Relaxed point defects in MoZnN2 (R3m)

Each is one defect in a periodic cell, named by the atoms that it adds and removes. Nearby atoms may have rearranged, and its site needn't be the most stable one. Unless it was free, the lattice is the bulk crystal's, which may come from another functional.

N in place of one Mo atom (Mo19N41Zn20, charge -1), loosely relaxed in r2SCAN:
80
Lattice="7.2644 4.1941 -5.3701 -7.2644 4.1941 -5.3701 0 10.0659 0" pbc="T T T"
N -1.398 9.198 -9.621
N -0.004 11.693 -9.455
N -1.463 14.214 -9.461
N 1.456 14.207 -9.465
N 0.005 16.63 -9.461
N 1.639 9.289 -9.39
Zn 0.119 8.309 -8.509
Zn -2.923 8.34 -7.985
Zn 2.909 8.422 -8.018
Zn -1.412 10.913 -7.998
Zn 1.45 10.864 -8.008
Zn -2.957 13.425 -8.018
Zn -0.012 13.407 -8.041
Zn 2.91 13.388 -8.034
Zn -1.394 15.939 -8.039
Zn 1.429 15.926 -8.041
N -1.44 7.567 -6.685
N 1.442 7.566 -6.673
N 4.318 7.568 -6.686
N -2.884 10.06 -6.687
N -4.377 12.583 -6.655
N -1.45 12.584 -6.653
N 1.444 12.582 -6.667
N 4.357 12.566 -6.663
N 0.019 15.083 -6.655
N 2.916 15.108 -6.687
N -4.345 7.558 -6.633
N 0.001 10.075 -6.64
N 2.908 10.085 -6.638
N -2.826 15.09 -6.648
Mo -4.33 4.234 -5.377
Mo -1.422 4.192 -5.358
Mo 1.463 4.201 -5.373
N 6.784 5.012 -5.411
Mo -5.778 6.646 -5.365
Mo -2.869 6.715 -5.376
Mo 0.01 6.723 -5.392
Mo 2.888 6.723 -5.376
Mo 5.717 6.76 -5.378
Mo -4.334 9.209 -5.361
Mo -1.436 9.228 -5.369
Mo 1.451 9.228 -5.354
Mo 4.345 9.231 -5.364
Mo -5.871 11.681 -5.384
Mo -2.915 11.746 -5.377
Mo 0 11.742 -5.352
Mo 2.903 11.74 -5.368
Mo 5.823 11.705 -5.372
Mo 4.309 14.222 -5.373
N -2.857 5.033 -4.101
N 0.02 5.044 -4.077
N 2.911 5.032 -4.082
N -4.341 7.545 -4.097
N 1.446 7.55 -4.094
N -1.45 7.553 -4.099
N 4.324 7.56 -4.07
N -2.887 10.075 -4.063
N -0.004 10.064 -4.06
N 2.901 10.062 -4.083
N -4.407 12.596 -4.12
N -1.468 12.571 -4.059
N 1.445 12.6 -4.093
N 4.366 12.577 -4.076
Zn -1.417 4.169 -2.66
Zn 1.459 4.154 -2.655
Zn -2.894 6.695 -2.67
Zn 0.005 6.695 -2.683
Zn 2.861 6.729 -2.652
Zn 2.959 11.725 -2.702
Zn -3.003 11.791 -2.721
Zn -1.394 9.199 -2.578
Zn 0.058 11.689 -2.612
Zn 1.339 9.283 -2.486
N 1.663 10.988 -1.377
N 0.006 3.308 -1.298
N -1.472 5.813 -1.294
N 1.483 5.8 -1.28
N -0.009 8.23 -1.344
N -1.405 10.887 -1.175
Mo -0.002 4.982 -0.004

N in place of one Mo atom (Mo19N41Zn20, charge -3), loosely relaxed in r2SCAN:
80
Lattice="7.2644 4.1941 -5.3701 -7.2644 4.1941 -5.3701 0 10.0659 0" pbc="T T T"
N 0.041 11.658 -9.471
N -1.444 14.189 -9.476
Zn -0.066 8.411 -9.351
N 1.605 9.321 -9.443
N 1.457 14.211 -9.445
N -0.018 16.573 -9.444
N -1.733 9.392 -9.187
Zn 2.743 8.432 -8.021
Zn 1.369 10.822 -8.011
Zn -2.922 13.44 -8.025
Zn 2.901 13.41 -8.004
Zn 0.004 13.452 -8.04
Zn 1.342 16.046 -8.02
Zn -1.4 16.052 -8.011
Zn -2.84 8.376 -7.934
Zn -1.402 10.891 -7.934
N 4.317 7.561 -6.662
N -4.323 12.56 -6.678
N -1.421 12.573 -6.656
N 1.467 12.58 -6.655
N 4.408 12.595 -6.652
N -2.814 15.097 -6.668
N 2.864 15.113 -6.658
N -4.283 7.589 -6.648
N -1.439 7.551 -6.611
N 1.474 7.562 -6.623
N -2.916 10.092 -6.584
N 0.022 10.108 -6.572
N 2.913 10.096 -6.638
N 0.014 15.089 -6.643
N 6.449 4.664 -5.908
Mo -1.42 4.198 -5.354
Mo 1.451 4.208 -5.365
Mo 4.351 4.269 -5.354
Mo -5.72 6.682 -5.388
Mo 0.02 6.738 -5.368
Mo 2.876 6.734 -5.353
Mo 5.743 6.666 -5.355
Mo -7.247 9.139 -5.379
Mo 4.347 9.214 -5.369
Mo -5.794 11.691 -5.391
Mo 5.861 11.657 -5.394
Mo 2.945 11.762 -5.365
Mo -4.312 14.261 -5.394
Mo -2.857 6.713 -5.349
Mo -4.326 9.22 -5.332
Mo -1.431 9.233 -5.345
Mo 1.461 9.238 -5.327
Mo -2.892 11.749 -5.345
Mo 0.026 11.761 -5.324
N -2.872 5.015 -4.075
N 0.013 5.041 -4.062
N 2.866 5.037 -4.098
N -4.321 7.55 -4.073
N -1.444 7.54 -4.072
N 1.459 7.566 -4.06
N 4.341 7.578 -4.095
N 2.928 10.082 -4.083
N -4.397 12.596 -4.101
N -1.442 12.6 -4.06
N 1.495 12.614 -4.077
N 4.435 12.57 -4.101
N -2.9 10.067 -4.041
N 0.012 10.075 -4.015
Zn 0.05 6.647 -2.67
Zn -2.935 6.652 -2.656
Zn 2.956 6.714 -2.653
Zn 2.995 11.725 -2.675
Zn -3.09 11.819 -2.731
Zn -1.475 4.132 -2.645
Zn 1.502 4.173 -2.644
Zn -1.432 9.11 -2.65
Zn 0.123 11.743 -2.641
Zn 1.318 9.284 -2.419
N -0.023 8.179 -1.365
N -1.673 11.022 -1.439
N 1.628 11.007 -1.372
N 0.016 3.271 -1.291
N -1.467 5.782 -1.293
N 1.495 5.791 -1.286

N in place of one Mo atom (Mo19N41Zn20, charge -5, atomic moments summing to 1.8 μB), loosely relaxed in r2SCAN:
80
Lattice="7.2644 4.1941 -5.3701 -7.2644 4.1941 -5.3701 0 10.0659 0" pbc="T T T"
Mo 0.025 13.388 -10.704
Zn -0.091 8.436 -9.916
N 1.57 9.293 -9.441
N 0.052 11.74 -9.39
N -1.449 14.232 -9.432
N 1.485 14.248 -9.408
N -0.017 16.637 -9.439
N -1.671 9.34 -9.174
Zn 2.706 8.395 -8.027
Zn 1.391 10.797 -8.021
Zn -2.91 13.444 -8.004
Zn 0.031 13.438 -8.014
Zn 2.959 13.423 -7.978
Zn -1.375 16.081 -8.012
Zn 1.337 16.068 -8.031
Zn -2.804 8.389 -7.873
Zn -1.392 10.833 -7.894
N 2.935 10.073 -6.659
N -4.332 12.574 -6.655
N -1.421 12.582 -6.687
N -2.822 15.107 -6.658
N -1.439 7.529 -6.593
N 1.509 7.512 -6.623
N 4.389 7.505 -6.586
N -4.301 7.579 -6.639
N -2.928 10.093 -6.623
N 0.042 10.098 -6.622
N 1.481 12.589 -6.644
N 4.378 12.613 -6.582
N 0.041 15.098 -6.647
N 2.952 15.086 -6.58
N 5.854 4.999 -6.121
Mo -1.415 4.21 -5.373
Mo -5.729 6.7 -5.358
Mo 0.027 6.726 -5.356
Mo -1.418 9.234 -5.374
Mo 1.478 9.216 -5.38
Mo -5.773 11.707 -5.364
Mo 0.028 11.749 -5.359
Mo 5.842 11.67 -5.367
Mo -2.884 11.753 -5.364
Mo -4.298 14.256 -5.37
Mo 1.458 4.204 -5.336
Mo -2.863 6.712 -5.33
Mo 2.903 6.716 -5.311
Mo -4.334 9.227 -5.34
Mo 4.351 9.212 -5.342
Mo 2.922 11.738 -5.339
Mo 4.287 4.196 -5.175
Mo 5.773 6.761 -5.176
N -1.433 12.636 -4.151
N -2.862 5.007 -4.052
N -1.439 7.556 -4.062
N 1.449 7.573 -4.065
N 0.074 10.038 -4.149
N -2.924 10.051 -4.131
N 2.897 10.058 -4.077
N -4.347 12.584 -4.059
N 1.456 12.592 -4.059
N 0 5.038 -4.048
N 2.816 5.05 -3.997
N -4.311 7.559 -4.038
N 4.308 7.615 -4
N 4.365 12.535 -4.013
Zn -3.031 11.749 -2.698
Zn -1.488 4.029 -2.621
Zn 1.494 4.177 -2.603
Zn -2.918 6.61 -2.638
Zn 0.028 6.622 -2.638
Zn 2.906 6.75 -2.627
Zn -1.417 9.029 -2.634
Zn 2.998 11.7 -2.638
Zn 0.199 11.768 -2.635
Zn 1.278 9.304 -2.471
N -1.399 10.869 -2.087
N 0.003 8.196 -1.351
N -1.469 5.8 -1.276
N 1.484 5.82 -1.267
N 1.613 10.98 -1.346
N 0.002 3.316 -1.218

N in place of one Mo atom (Mo19N41Zn20, charge -7), loosely relaxed in r2SCAN:
80
Lattice="7.2644 4.1941 -5.3701 -7.2644 4.1941 -5.3701 0 10.0659 0" pbc="T T T"
Mo 0.027 13.393 -10.7
Zn -0.066 8.428 -10.002
N 1.583 9.286 -9.437
N 0.061 11.759 -9.383
N -1.454 14.225 -9.412
N 1.491 14.244 -9.404
N 0.003 16.639 -9.436
N -1.638 9.324 -9.176
Zn 2.685 8.392 -8.03
Zn 1.386 10.792 -8.035
Zn -2.924 13.447 -8.005
Zn 0.024 13.442 -8.017
Zn 2.963 13.438 -7.98
Zn -1.363 16.089 -8.033
Zn 1.334 16.071 -8.033
Zn -2.798 8.396 -7.89
Zn -1.39 10.831 -7.911
N 2.929 10.062 -6.653
N -1.421 12.578 -6.685
N -2.807 15.115 -6.661
N -1.437 7.53 -6.602
N 1.508 7.505 -6.619
N 4.379 7.511 -6.592
N -4.292 7.581 -6.646
N -2.925 10.096 -6.627
N 0.041 10.102 -6.626
N -4.33 12.573 -6.649
N 1.469 12.589 -6.637
N 4.359 12.598 -6.585
N 0.046 15.099 -6.642
N 2.94 15.073 -6.584
N 5.9 4.975 -6.103
Mo -4.283 4.196 -5.366
Mo -1.41 4.218 -5.37
Mo 0.024 6.729 -5.355
Mo -1.413 9.235 -5.374
Mo 1.472 9.212 -5.376
Mo -5.776 11.698 -5.359
Mo 0.024 11.747 -5.353
Mo 5.801 11.671 -5.355
Mo -2.885 11.75 -5.36
Mo 1.456 4.209 -5.33
Mo -5.749 6.734 -5.348
Mo -2.857 6.715 -5.332
Mo 2.908 6.704 -5.312
Mo -4.331 9.221 -5.343
Mo 4.349 9.202 -5.335
Mo 2.908 11.728 -5.336
Mo 4.305 4.172 -5.178
Mo 5.792 6.753 -5.181
N -2.854 5.016 -4.054
N -1.438 7.564 -4.067
N 1.447 7.567 -4.069
N -2.922 10.045 -4.137
N 0.072 10.034 -4.148
N 2.887 10.041 -4.074
N -4.343 12.58 -4.055
N -1.434 12.643 -4.15
N 1.446 12.595 -4.057
N 0.001 5.046 -4.044
N 2.819 5.048 -3.992
N -4.303 7.558 -4.029
N 4.304 7.608 -3.994
N 4.349 12.51 -4.007
Zn -3.03 11.765 -2.677
Zn -1.498 4.044 -2.613
Zn 1.497 4.182 -2.601
Zn -2.93 6.614 -2.629
Zn 0.02 6.622 -2.633
Zn 2.897 6.764 -2.63
Zn -1.421 9.028 -2.619
Zn 2.996 11.705 -2.64
Zn 0.195 11.778 -2.614
Zn 1.248 9.326 -2.455
N -1.411 10.875 -2.103
N 0.012 8.185 -1.358
N 1.634 10.98 -1.358
N -1.477 5.797 -1.281
N 1.49 5.82 -1.271
N 0.005 3.331 -1.224

N in place of one Mo atom (Mo19N41Zn20, charge -2, atomic moments summing to 0.9 μB), loosely relaxed in r2SCAN:
80
Lattice="7.2644 4.1941 -5.3701 -7.2644 4.1941 -5.3701 0 10.0659 0" pbc="T T T"
N 0.045 11.66 -9.473
N -1.448 14.194 -9.476
N 1.452 14.21 -9.453
N 1.624 9.316 -9.438
N -0.002 16.565 -9.44
Zn -0.055 8.409 -9.334
N -1.72 9.384 -9.188
Zn 2.746 8.425 -8.001
Zn 1.374 10.829 -8.004
Zn -2.927 13.438 -8.025
Zn 2.901 13.414 -8.001
Zn -0.003 13.452 -8.035
Zn 1.35 16.048 -8
Zn -1.395 16.053 -8.007
Zn -2.843 8.388 -7.929
Zn -1.404 10.888 -7.933
N 4.32 7.556 -6.661
N -4.356 12.577 -6.663
N -1.433 12.576 -6.657
N 1.465 12.584 -6.661
N 4.415 12.592 -6.653
N -2.816 15.097 -6.659
N 2.871 15.112 -6.657
N -4.29 7.586 -6.644
N -1.442 7.552 -6.614
N 1.471 7.562 -6.62
N -2.926 10.103 -6.587
N 0.019 10.109 -6.576
N 2.915 10.093 -6.639
N 0.014 15.088 -6.642
N 6.468 4.654 -5.925
Mo -4.307 4.228 -5.391
Mo -1.419 4.196 -5.354
Mo 1.456 4.205 -5.366
Mo -5.727 6.69 -5.385
Mo -2.854 6.718 -5.35
Mo 0.019 6.738 -5.367
Mo 5.751 6.665 -5.351
Mo 4.35 9.21 -5.369
Mo -5.826 11.669 -5.391
Mo 5.855 11.659 -5.391
Mo 2.942 11.761 -5.37
Mo 4.357 4.261 -5.349
Mo 2.879 6.732 -5.349
Mo -4.326 9.22 -5.331
Mo -1.433 9.238 -5.347
Mo 1.461 9.238 -5.329
Mo -2.902 11.756 -5.346
Mo 0.022 11.759 -5.328
N -2.872 5.02 -4.084
N 0.013 5.036 -4.063
N 2.87 5.034 -4.092
N -1.446 7.544 -4.073
N -4.325 7.551 -4.076
N 1.459 7.564 -4.059
N 4.344 7.576 -4.088
N 2.928 10.082 -4.086
N -4.422 12.607 -4.107
N -1.45 12.599 -4.063
N 1.492 12.611 -4.08
N 4.436 12.561 -4.101
N -2.905 10.075 -4.044
N 0.007 10.077 -4.015
Zn 0.044 6.636 -2.684
Zn -2.938 6.652 -2.657
Zn 2.952 6.723 -2.652
Zn -1.435 9.104 -2.658
Zn 0.129 11.748 -2.652
Zn 3.001 11.731 -2.688
Zn -3.089 11.817 -2.733
Zn -1.475 4.127 -2.642
Zn 1.508 4.172 -2.649
Zn 1.324 9.281 -2.461
N -0.003 8.159 -1.367
N -1.667 11.019 -1.428
N 1.651 11.006 -1.372
N 0.019 3.268 -1.292
N -1.471 5.788 -1.291
N 1.493 5.789 -1.277
Mo 0.013 4.945 -0.008

N in place of one Mo atom (Mo19N41Zn20, charge -4, atomic moments summing to 0.9 μB), loosely relaxed in r2SCAN:
80
Lattice="7.2644 4.1941 -5.3701 -7.2644 4.1941 -5.3701 0 10.0659 0" pbc="T T T"
Mo 0.016 13.364 -10.713
Zn -0.03 8.425 -9.721
N 0.022 11.658 -9.47
N -0.02 16.599 -9.455
N 1.623 9.318 -9.434
N -1.466 14.2 -9.436
N 1.468 14.234 -9.416
N -1.674 9.34 -9.203
Zn 2.76 8.399 -8.009
Zn 1.354 10.771 -8.007
Zn -1.391 10.861 -7.969
Zn -2.912 13.425 -8.02
Zn 0 13.449 -8.026
Zn 2.891 13.369 -7.971
Zn -1.379 16.081 -8.009
Zn 1.335 16.066 -8.023
Zn -2.797 8.418 -7.879
N -4.339 12.574 -6.666
N -1.437 12.569 -6.684
N 1.444 12.571 -6.656
N -2.82 15.105 -6.654
N 0.027 15.098 -6.654
N -1.442 7.541 -6.599
N 1.485 7.529 -6.622
N -4.279 7.601 -6.632
N 4.314 7.598 -6.632
N -2.919 10.099 -6.59
N 0.013 10.095 -6.585
N 2.907 10.083 -6.64
N 4.38 12.594 -6.623
N 2.921 15.074 -6.605
N 6.104 4.727 -6.034
Mo -4.293 4.213 -5.375
Mo -1.419 4.205 -5.374
Mo 1.441 4.199 -5.351
Mo -5.711 6.719 -5.368
Mo 0.02 6.73 -5.359
Mo 5.756 6.655 -5.403
Mo -5.814 11.691 -5.379
Mo 2.905 11.735 -5.351
Mo 5.819 11.658 -5.369
Mo -2.853 6.72 -5.33
Mo 2.892 6.713 -5.34
Mo -4.318 9.23 -5.314
Mo -1.424 9.23 -5.345
Mo 1.459 9.214 -5.345
Mo 4.333 9.216 -5.35
Mo -2.893 11.762 -5.35
Mo 0.005 11.754 -5.345
Mo 4.305 4.163 -5.198
N -2.859 5.019 -4.069
N 0 5.04 -4.058
N -1.437 7.553 -4.057
N 1.459 7.553 -4.062
N 4.354 7.558 -4.097
N 0.025 10.045 -4.065
N -2.885 10.062 -4.052
N 2.893 10.057 -4.07
N -4.381 12.594 -4.073
N -1.453 12.637 -4.135
N 1.458 12.601 -4.074
N 2.826 5.043 -4.025
N -4.309 7.562 -4.042
N 4.363 12.523 -4.029
Zn 0.012 6.634 -2.656
Zn -3.113 11.69 -2.694
Zn 0.267 11.738 -2.672
Zn -1.477 4.044 -2.637
Zn 1.504 4.193 -2.623
Zn -2.914 6.643 -2.632
Zn 2.926 6.733 -2.644
Zn -1.423 9.157 -2.596
Zn 3.026 11.714 -2.642
Zn 1.316 9.286 -2.442
N -1.395 11.28 -1.82
N -0.009 8.189 -1.367
N 0.071 3.359 -1.251
N -1.475 5.785 -1.282
N 1.64 11 -1.34
N 1.498 5.815 -1.249

N in place of one Mo atom (Mo19N41Zn20, charge -6, atomic moments summing to 0.9 μB), loosely relaxed in r2SCAN:
80
Lattice="7.2644 4.1941 -5.3701 -7.2644 4.1941 -5.3701 0 10.0659 0" pbc="T T T"
Mo 0.025 13.395 -10.705
Zn -0.076 8.435 -9.944
N 1.585 9.287 -9.43
N 0.062 11.752 -9.386
N -1.45 14.23 -9.422
N 1.488 14.244 -9.407
N 0.005 16.637 -9.431
N -1.65 9.332 -9.182
Zn 2.706 8.39 -8.023
Zn 1.388 10.787 -8.027
Zn -2.913 13.444 -8.004
Zn 0.032 13.436 -8.015
Zn 2.958 13.423 -7.98
Zn -1.359 16.08 -8.021
Zn 1.347 16.062 -8.026
Zn -2.804 8.392 -7.89
Zn -1.392 10.833 -7.909
N 2.931 10.067 -6.652
N -4.336 12.578 -6.651
N -1.421 12.578 -6.686
N -2.813 15.107 -6.657
N -1.441 7.528 -6.598
N 1.506 7.51 -6.617
N 4.379 7.509 -6.599
N -4.299 7.579 -6.643
N -2.925 10.093 -6.625
N 0.039 10.102 -6.62
N 1.478 12.587 -6.641
N 4.363 12.601 -6.59
N 0.041 15.097 -6.644
N 2.941 15.083 -6.592
N 5.844 5.006 -6.134
Mo -4.291 4.204 -5.365
Mo -1.412 4.209 -5.37
Mo -5.747 6.72 -5.353
Mo 0.024 6.729 -5.355
Mo -1.417 9.229 -5.376
Mo 1.471 9.211 -5.377
Mo -5.785 11.701 -5.359
Mo 5.816 11.681 -5.356
Mo -2.89 11.756 -5.365
Mo 0.028 11.753 -5.356
Mo 1.456 4.204 -5.333
Mo -2.863 6.713 -5.332
Mo 2.907 6.712 -5.312
Mo -4.335 9.223 -5.344
Mo 4.352 9.209 -5.339
Mo 2.916 11.728 -5.338
Mo 4.299 4.185 -5.176
Mo 5.785 6.755 -5.181
N -1.436 12.636 -4.15
N -2.855 5.013 -4.051
N -1.441 7.555 -4.063
N 1.448 7.568 -4.063
N 0.07 10.038 -4.149
N 2.893 10.048 -4.075
N -2.924 10.05 -4.136
N -4.349 12.585 -4.059
N 1.455 12.594 -4.058
N 0.001 5.041 -4.046
N 2.815 5.049 -3.995
N -4.311 7.559 -4.035
N 4.306 7.614 -3.995
N 4.357 12.516 -4.007
Zn -3.033 11.753 -2.695
Zn -1.49 4.036 -2.616
Zn 1.495 4.182 -2.602
Zn -2.927 6.61 -2.635
Zn 0.024 6.628 -2.628
Zn 2.908 6.753 -2.628
Zn -1.414 9.02 -2.626
Zn 3.002 11.702 -2.633
Zn 0.205 11.774 -2.625
Zn 1.279 9.311 -2.459
N -1.396 10.867 -2.098
N 1.62 10.978 -1.352
N -1.472 5.807 -1.279
N 1.485 5.822 -1.269
N 0.009 8.205 -1.35
N 0.001 3.328 -1.229

Zn in place of one N atom (Mo20N39Zn21, charge +1, atomic moments summing to 1.8 μB), loosely relaxed in r2SCAN:
80
Lattice="7.2644 4.1941 -5.3701 -7.2644 4.1941 -5.3701 0 10.0659 0" pbc="T T T"
N 1.464 9.186 -9.45
N 0.003 11.7 -9.493
N -1.456 14.191 -9.48
N 1.459 14.193 -9.481
N -1.463 9.186 -9.448
Zn 0.007 15.489 -8.643
Zn -3.069 8.574 -8.058
Zn 3.057 8.582 -8.06
Zn 1.466 10.827 -8.05
Zn -2.888 13.467 -8.051
Zn -0.007 8.32 -8.048
Zn -1.486 10.821 -8.045
Zn -0.013 13.096 -8.015
Zn 2.87 13.469 -8.045
Zn -2.03 6.234 -7.95
Zn 2.039 6.243 -7.947
N -4.332 7.519 -6.686
N 4.339 7.511 -6.684
N -2.894 10.046 -6.662
N 0.004 10.059 -6.668
N 2.903 10.054 -6.665
N -4.335 12.59 -6.7
N -1.45 12.569 -6.676
N 1.449 12.572 -6.681
N 4.336 12.595 -6.7
N -2.895 15.077 -6.657
N 0.003 15.115 -6.667
N 2.904 15.083 -6.655
N -1.42 7.561 -6.627
N 1.419 7.567 -6.629
Mo -5.797 6.682 -5.389
Mo -2.904 6.701 -5.355
Mo 0.006 6.704 -5.353
Mo 2.911 6.71 -5.351
Mo 5.815 6.679 -5.384
Mo -4.357 9.193 -5.387
Mo -1.444 9.228 -5.363
Mo 1.457 9.225 -5.365
Mo 4.363 9.191 -5.386
Mo -5.763 11.701 -5.38
Mo -2.888 11.729 -5.409
Mo 0.005 11.731 -5.377
Mo 2.895 11.73 -5.411
Mo 5.771 11.702 -5.377
Mo -4.345 14.246 -5.393
Mo 4.359 14.246 -5.39
Mo -7.261 14.254 -5.37
Mo -1.438 14.251 -5.394
Mo 1.448 14.256 -5.396
N -4.297 12.583 -4.169
N 4.289 12.584 -4.162
N -2.889 5.024 -4.107
N -0.004 5.017 -4.1
N 2.886 5.031 -4.106
N -4.363 7.526 -4.093
N 4.367 7.526 -4.087
N -1.456 7.551 -4.07
N 1.447 7.552 -4.07
N -2.911 10.066 -4.101
N 0.002 10.067 -4.079
N 2.912 10.065 -4.101
N -1.445 12.574 -4.111
N 1.443 12.578 -4.113
Zn -1.426 4.207 -2.682
Zn 1.408 4.212 -2.687
Zn -2.874 6.793 -2.659
Zn 2.859 6.791 -2.66
Zn -2.7 11.698 -2.701
Zn -0.002 11.722 -2.666
Zn 2.701 11.715 -2.706
Zn -0.01 6.713 -2.641
Zn -1.428 9.187 -2.645
Zn 1.424 9.194 -2.65
N 0.003 3.312 -1.318
N -1.454 5.828 -1.325
N 1.461 5.83 -1.33
N -1.459 10.873 -1.302
N 1.467 10.873 -1.305
N 0.002 8.357 -1.248
Mo 0.009 4.99 -0.04

Zn in place of one N atom (Mo20N39Zn21, charge +3), loosely relaxed in r2SCAN:
80
Lattice="7.2644 4.1941 -5.3701 -7.2644 4.1941 -5.3701 0 10.0659 0" pbc="T T T"
N -1.423 9.162 -9.456
N 1.433 9.162 -9.465
N 0.001 11.719 -9.496
N -1.444 14.243 -9.498
N 1.444 14.25 -9.487
Zn -0.009 15.447 -8.61
Zn -0.004 8.415 -7.979
Zn -3.076 8.568 -8.039
Zn 3.062 8.556 -8.045
Zn -1.509 10.836 -8.041
Zn 1.491 10.834 -8.045
Zn -0.004 13.06 -7.996
Zn -2.893 13.457 -8.049
Zn 2.884 13.456 -8.044
Zn -2.063 6.227 -7.92
Zn 2.054 6.206 -7.922
N -4.344 7.517 -6.679
N 4.349 7.508 -6.676
N -2.899 10.051 -6.657
N 0.002 10.072 -6.671
N 2.903 10.051 -6.666
N -4.36 12.576 -6.695
N -1.461 12.581 -6.673
N 1.464 12.582 -6.677
N 4.353 12.58 -6.701
N 0.006 15.115 -6.661
N -1.423 7.561 -6.629
N 1.424 7.56 -6.637
N -2.919 15.069 -6.646
N 2.931 15.07 -6.643
Mo -5.809 6.689 -5.379
Mo -2.909 6.703 -5.352
Mo 0.006 6.697 -5.362
Mo 2.924 6.7 -5.35
Mo 5.821 6.685 -5.374
Mo -4.356 9.203 -5.375
Mo -1.45 9.233 -5.362
Mo 1.459 9.229 -5.369
Mo 4.364 9.197 -5.381
Mo -5.788 11.717 -5.408
Mo -2.899 11.732 -5.4
Mo 0.006 11.734 -5.381
Mo 2.905 11.728 -5.405
Mo 5.786 11.704 -5.417
Mo -7.254 14.24 -5.373
Mo -4.367 14.24 -5.39
Mo 4.389 14.235 -5.387
Mo -1.449 14.258 -5.391
Mo 1.462 14.255 -5.392
N -4.349 12.571 -4.18
N 4.342 12.562 -4.183
N -2.906 5.021 -4.103
N 0.003 5.015 -4.102
N 2.908 5.019 -4.103
N -4.372 7.532 -4.093
N -1.455 7.548 -4.08
N 1.453 7.548 -4.086
N 4.375 7.532 -4.083
N -2.91 10.072 -4.096
N 0.002 10.071 -4.089
N 2.911 10.064 -4.099
N -1.452 12.578 -4.114
N 1.448 12.578 -4.113
Zn -1.42 4.206 -2.687
Zn 1.41 4.209 -2.686
Zn -0.005 6.706 -2.676
Zn -2.872 6.78 -2.678
Zn 2.854 6.779 -2.674
Zn -1.424 9.186 -2.67
Zn 1.424 9.187 -2.677
Zn -2.677 11.69 -2.696
Zn -0.006 11.737 -2.689
Zn 2.672 11.696 -2.702
N -0.004 3.319 -1.311
N -1.462 5.844 -1.327
N 1.464 5.853 -1.327
N 0.003 8.366 -1.285
N -1.426 10.87 -1.292
N 1.43 10.871 -1.29
Mo 0.006 5.011 -0.047

Zn in place of one N atom (Mo20N39Zn21, charge -1), loosely relaxed in r2SCAN:
80
Lattice="7.2644 4.1941 -5.3701 -7.2644 4.1941 -5.3701 0 10.0659 0" pbc="T T T"
Mo 0.005 8.469 -10.73
N -1.5 9.297 -9.473
N 1.498 9.301 -9.472
N 0.001 11.724 -9.478
N -1.501 14.171 -9.478
N 1.499 14.17 -9.478
Zn -0.005 16.768 -9.061
Zn -1.502 10.992 -8.063
Zn 1.493 10.995 -8.067
Zn -2.99 13.36 -8.069
Zn 2.978 13.36 -8.07
Zn -2.876 8.38 -8.035
Zn 2.866 8.377 -8.036
Zn -0.003 8.714 -8.032
Zn -0.009 13.476 -8.046
Zn -1.76 15.781 -8.049
Zn 1.742 15.777 -8.042
N -4.326 7.54 -6.694
N 4.332 7.535 -6.696
N -1.438 7.552 -6.667
N 1.443 7.55 -6.663
N -2.875 10.066 -6.69
N 2.885 10.068 -6.689
N -4.322 12.598 -6.689
N -1.43 12.592 -6.678
N 1.431 12.591 -6.682
N 4.322 12.603 -6.691
N 0.006 15.115 -6.676
N 0.002 10.088 -6.635
N -2.908 15.084 -6.637
N 2.914 15.086 -6.641
Mo -4.335 4.196 -5.369
Mo 4.342 4.199 -5.368
Mo -5.786 6.717 -5.41
Mo -2.886 6.711 -5.377
Mo 0.004 6.715 -5.388
Mo 2.899 6.712 -5.373
Mo 5.798 6.715 -5.406
Mo -4.336 9.208 -5.413
Mo -1.449 9.23 -5.363
Mo 1.456 9.226 -5.367
Mo 4.348 9.205 -5.41
Mo -5.731 11.69 -5.366
Mo -2.875 11.746 -5.402
Mo 0.007 11.749 -5.376
Mo 2.88 11.745 -5.404
Mo 5.735 11.69 -5.365
Mo -1.433 14.262 -5.377
Mo 1.447 14.262 -5.378
N -2.893 5.033 -4.084
N -0.003 5.041 -4.095
N 2.888 5.039 -4.081
N -4.341 7.547 -4.117
N 4.342 7.549 -4.11
N -1.453 7.553 -4.077
N 1.444 7.552 -4.077
N -2.904 10.072 -4.107
N 0.001 10.068 -4.071
N 2.903 10.065 -4.108
N -4.272 12.576 -4.105
N -1.435 12.584 -4.101
N 1.434 12.585 -4.099
N 4.262 12.579 -4.105
Zn -1.452 4.197 -2.675
Zn 1.438 4.201 -2.677
Zn -2.879 6.667 -2.655
Zn 2.868 6.669 -2.655
Zn -0.008 11.716 -2.653
Zn -2.807 11.751 -2.694
Zn 2.797 11.755 -2.698
Zn -0.006 6.72 -2.642
Zn -1.425 9.191 -2.624
Zn 1.417 9.195 -2.629
N 0.004 3.343 -1.328
N -1.443 5.828 -1.325
N 1.45 5.828 -1.323
N -1.492 10.905 -1.319
N 1.498 10.903 -1.321
N 0.002 8.38 -1.222
Mo 0.006 5.002 -0.013
